Relaxed structures from a DFT study of the etch step (*Ge)(*Si)SiF2 + HF(g) → (*Si)SiF3 + *GeH (HF breaking the Si-Ge back bond; once the site has reacted with 1 F2; Ge in place of one of the site's Si neighbours) on Si(100)-(2×1), with one F on each dimer atom

They can include metastable forms and reference structures, such as a clean host or a free molecule. Learned potentials proposed many of the starting structures, and made any amorphous part.

A slab (F11GeH17Si55), relaxed in r2SCAN+rVV10 with the first 32 atoms held:
84
Lattice="10.8715 0 0 0 10.8715 0 0 0 25" pbc="T T F"
H 0.806 0.806 6.004
H 6.24 0.804 6
H 1.912 1.912 6.004
H 7.35 1.914 6
H 3.523 3.523 6.004
H 8.957 3.522 6
H 4.63 4.63 6.004
H 10.068 4.632 6
H 0.804 6.24 6
H 6.241 6.241 6.004
H 1.914 7.35 6
H 7.348 7.348 6.004
H 3.522 8.957 6
H 8.959 8.959 6.004
H 4.632 10.068 6
H 10.066 10.066 6.004
Si 0 0 6.927
Si 5.436 0 6.927
Si 2.718 2.718 6.927
Si 8.154 2.718 6.927
Si 0 5.436 6.927
Si 5.436 5.436 6.927
Si 2.718 8.154 6.927
Si 8.154 8.154 6.927
Si 4.077 1.359 8.286
Si 9.513 1.359 8.286
Si 1.359 4.077 8.286
Si 6.795 4.077 8.286
Si 4.077 6.795 8.286
Si 9.513 6.795 8.286
Si 1.359 9.513 8.286
Si 6.795 9.513 8.286
Si 8.138 0.016 9.646
Si 5.459 2.695 9.642
Si 10.865 2.735 9.641
Si 8.16 5.423 9.64
Si 2.693 5.458 9.645
Si 0.019 8.134 9.647
Si 5.423 8.158 9.639
Si 2.729 10.869 9.641
Si 4.077 4.075 10.923
Si 9.512 9.508 10.942
Si 1.377 1.383 10.962
Si 9.515 4.083 11.034
Si 6.783 6.783 10.96
Si 4.073 9.508 11.025
Si 6.798 1.358 11.07
Si 1.352 6.79 11.077
Si 0.009 0.006 12.26
Si 2.752 2.75 12.298
Si 5.413 5.402 12.285
Si 8.15 8.145 12.279
Si 8.18 2.732 12.433
Si 10.829 5.438 12.45
Si 2.728 8.172 12.431
Si 5.427 10.84 12.424
Si 9.555 1.296 13.721
Si 4.014 1.358 13.702
Si 6.782 4.141 13.715
Si 4.159 6.78 13.708
Si 1.293 9.55 13.719
Si 6.848 9.469 13.728
Ge 1.378 4.033 13.79
Si 9.448 6.847 13.76
Si 2.22 0.454 14.938
Si 0.49 2.143 14.949
Si 5.944 7.678 14.941
Si 10.352 8.67 14.934
Si 8.655 10.366 14.925
Si 5.527 2.613 14.974
Si 2.59 5.659 15.039
Si 7.639 5.95 14.965
F 1.57 6.853 15.344
F 6.587 1.573 15.569
F 4.836 3.283 16.234
F 10.683 5.099 16.309
F 2.633 0.077 16.439
F 5.521 8.058 16.438
F 0.086 2.496 16.485
F 3.072 5.172 16.461
F 7.923 5.541 16.486
F 10.644 8.411 16.484
F 8.367 10.678 16.467
H 10.608 4.278 16.742

A slab (F11GeH17Si55), relaxed in r2SCAN+rVV10 with the first 32 atoms held:
84
Lattice="10.8715 0 0 0 10.8715 0 0 0 25" pbc="T T F"
H 0.806 0.806 6.004
H 6.24 0.804 6
H 1.912 1.912 6.004
H 7.35 1.914 6
H 3.523 3.523 6.004
H 8.958 3.522 6
H 4.63 4.63 6.004
H 10.068 4.632 6
H 0.804 6.24 6
H 6.241 6.241 6.004
H 7.348 7.348 6.004
H 1.914 7.35 6
H 3.522 8.958 6
H 8.959 8.959 6.004
H 4.632 10.068 6
H 10.066 10.066 6.004
Si 0 0 6.927
Si 5.436 0 6.927
Si 2.718 2.718 6.927
Si 8.154 2.718 6.927
Si 0 5.436 6.927
Si 5.436 5.436 6.927
Si 2.718 8.154 6.927
Si 8.154 8.154 6.927
Si 4.077 1.359 8.286
Si 9.513 1.359 8.286
Si 1.359 4.077 8.286
Si 6.795 4.077 8.286
Si 4.077 6.795 8.286
Si 9.513 6.795 8.286
Si 1.359 9.513 8.286
Si 6.795 9.513 8.286
Si 8.137 0.019 9.644
Si 5.461 2.704 9.643
Si 10.857 2.738 9.638
Si 2.699 5.458 9.645
Si 0.026 8.136 9.644
Si 5.423 8.154 9.645
Si 2.737 10.85 9.621
Si 8.146 5.429 9.663
Si 1.349 1.329 10.911
Si 4.064 4.064 10.932
Si 9.506 9.5 10.931
Si 9.531 4.1 11.049
Si 6.733 6.764 11.006
Si 4.089 9.523 11.024
Si 6.808 1.374 11.066
Si 1.382 6.814 11.074
Si 2.735 2.659 12.215
Si 8.15 8.141 12.264
Si 10.861 10.869 12.261
Si 8.183 2.748 12.438
Si 5.341 5.385 12.371
Si 0.009 5.464 12.445
Si 2.741 8.211 12.442
Si 5.445 10.857 12.422
Si 9.582 1.334 13.724
Si 4.014 1.359 13.688
Ge 1.401 3.957 13.679
Si 6.783 4.139 13.743
Si 9.484 6.869 13.733
Si 6.906 9.519 13.707
Si 1.305 9.584 13.733
Si 4.159 6.879 13.79
H 2.54 4.626 14.459
Si 7.691 5.963 14.937
Si 6.045 7.735 14.918
Si 10.362 8.692 14.933
Si 8.685 10.414 14.925
Si 2.224 0.492 14.956
Si 0.505 2.185 14.966
Si 5.426 2.697 14.993
F 1.327 6.372 15.555
Si 2.869 6.715 15.736
F 6.38 1.702 15.797
F 4.579 3.509 16.064
F 2.853 8.223 16.219
F 8.053 5.574 16.447
F 5.674 8.073 16.441
F 2.648 0.155 16.459
F 0.11 2.596 16.46
F 10.664 8.398 16.476
F 8.345 10.728 16.454
F 3.415 5.825 16.903
